Relaxed structures from a DFT study of W substituting for Al at the Σ5 (310)[001] symmetric tilt grain boundary in CsCl-type NiAl

They can include metastable forms and reference structures, such as a clean host or a free molecule. Learned potentials proposed many of the starting structures, and made any amorphous part.

A bicrystal and its third vector (Al83Ni84W), relaxed in r2SCAN:
168
Lattice="8.5913 0 0 0 9.056 -0.0124 0 -0.0357 26.156" pbc="T T T"
Ni 0 1.015 0
Ni 2.868 1.015 0
Ni 5.729 1.011 0.004
Al 1.434 5.392 0.003
Al 4.298 5.395 0.002
Al 7.161 5.395 0.002
Ni 0.004 7.193 1.186
Ni 2.863 7.193 1.186
Ni 5.729 7.194 1.178
Al 1.434 2.709 1.278
Al 4.298 2.708 1.276
Al 7.161 2.708 1.276
Al 1.434 0 1.85
Al 4.297 -0.002 1.85
Al 7.161 -0.002 1.85
Ni 0.001 4.568 2.011
Ni 2.866 4.568 2.011
Ni 5.729 4.566 2.006
Al 1.434 6.334 2.915
Al 4.3 6.335 2.911
Al 7.159 6.335 2.911
Ni 0 1.762 2.967
Ni 2.868 1.762 2.967
Ni 5.729 1.762 2.971
Ni 0 8.168 3.739
Ni 2.868 8.168 3.739
Ni 5.729 8.168 3.731
Al 1.434 3.614 3.854
Al 4.298 3.613 3.853
Al 7.161 3.613 3.853
Al 1.434 0.887 4.733
Al 4.3 0.885 4.738
Al 7.159 0.885 4.738
Ni 2.869 5.436 4.725
Ni 5.729 5.43 4.725
Ni 8.59 5.436 4.725
Al 1.434 7.256 5.585
Al 4.302 7.258 5.586
Al 7.157 7.258 5.586
Ni 0 2.686 5.683
Ni 2.868 2.686 5.683
Ni 5.729 2.688 5.689
Al 1.434 4.521 6.53
Al 4.296 4.522 6.531
Al 7.163 4.522 6.531
Ni 0.004 9.036 6.507
Ni 2.863 9.036 6.507
Ni 5.729 9.045 6.523
Ni 5.729 6.35 7.395
Ni 0.002 6.355 7.388
Ni 2.866 6.355 7.388
Al 1.434 1.774 7.489
Al 4.295 1.771 7.489
Al 7.164 1.771 7.489
Ni 2.869 3.616 8.334
Ni 5.729 3.623 8.333
Ni 8.59 3.616 8.334
Al 1.434 8.161 8.338
Al 4.298 8.156 8.342
Al 7.161 8.156 8.342
Al 1.434 5.423 9.217
Al 4.294 5.434 9.222
Al 7.165 5.434 9.222
Ni 5.73 0.867 9.344
Ni 0.012 0.85 9.377
Ni 2.855 0.85 9.377
Al 1.434 2.722 10.143
Al 4.302 2.706 10.134
Al 7.158 2.706 10.134
Ni 0.021 7.295 10.123
Ni 2.847 7.295 10.123
Ni 5.73 7.275 10.126
Ni 2.883 4.466 11.064
Ni 5.73 4.468 11.06
Ni 8.576 4.466 11.064
W 1.434 0.018 11.307
Al 4.314 -0.014 11.276
Al 7.145 -0.014 11.276
Al 1.434 6.287 11.806
Al 4.298 6.325 11.809
Al 7.161 6.325 11.809
Ni 2.874 1.875 11.892
Ni 5.729 1.883 11.881
Ni 8.585 1.875 11.892
Al 1.434 3.633 13.077
Al 4.306 3.643 13.094
Al 7.153 3.643 13.094
Ni 0.044 7.981 13.113
Ni 2.824 7.981 13.113
Ni 5.73 7.986 13.1
Ni 0.005 1.783 14.243
Ni 2.863 1.783 14.243
Ni 5.729 1.774 14.241
Al 1.434 6.271 14.379
Al 4.303 6.27 14.361
Al 7.155 6.27 14.361
Al 4.302 8.98 14.949
Al 7.157 8.98 14.949
Al 1.434 8.99 14.955
Ni 0.007 4.412 15.096
Ni 2.86 4.412 15.096
Ni 5.729 4.413 15.1
Al 1.434 2.638 15.992
Al 4.298 2.638 15.985
Al 7.161 2.638 15.985
Ni 2.873 7.216 16.056
Ni 5.729 7.209 16.063
Ni 8.586 7.216 16.056
Ni 2.871 0.812 16.815
Ni 5.729 0.81 16.824
Ni 8.588 0.812 16.815
Al 1.434 5.361 16.946
Al 4.297 5.361 16.941
Al 7.162 5.361 16.941
Ni 0.001 3.538 17.805
Ni 2.867 3.538 17.805
Ni 5.729 3.539 17.803
Al 1.434 8.095 17.822
Al 4.3 8.094 17.829
Al 7.159 8.094 17.829
Al 1.434 1.716 18.671
Al 4.298 1.715 18.674
Al 7.161 1.715 18.674
Ni 0.002 6.29 18.766
Ni 2.866 6.29 18.766
Ni 5.729 6.286 18.774
Al 1.434 4.453 19.619
Al 4.296 4.453 19.62
Al 7.162 4.453 19.62
Ni 0.004 8.984 19.613
Ni 2.863 8.984 19.613
Ni 5.729 8.983 19.622
Ni 0.004 2.622 20.479
Ni 2.864 2.622 20.479
Ni 5.729 2.623 20.477
Al 1.434 7.194 20.573
Al 4.295 7.194 20.573
Al 7.164 7.194 20.573
Al 1.434 0.818 21.424
Al 4.295 0.82 21.424
Al 7.164 0.82 21.424
Ni 0.004 5.366 21.431
Ni 2.864 5.366 21.431
Ni 5.729 5.366 21.43
Al 1.434 3.548 22.308
Al 4.298 3.548 22.306
Al 7.161 3.548 22.306
Ni 0.004 8.102 22.429
Ni 2.864 8.102 22.429
Ni 5.729 8.103 22.422
Ni 0.003 1.695 23.198
Ni 2.864 1.695 23.198
Ni 5.729 1.696 23.189
Al 1.434 6.267 23.248
Al 4.297 6.268 23.244
Al 7.162 6.268 23.244
Ni 5.729 4.502 24.148
Ni 0 4.499 24.152
Ni 2.868 4.499 24.152
Al 1.434 8.984 24.3
Al 4.298 8.986 24.296
Al 7.16 8.986 24.296
Al 1.434 2.644 24.889
Al 4.301 2.641 24.884
Al 7.158 2.641 24.884
Ni 0 7.124 24.982
Ni 2.867 7.124 24.982
Ni 5.729 7.125 24.975
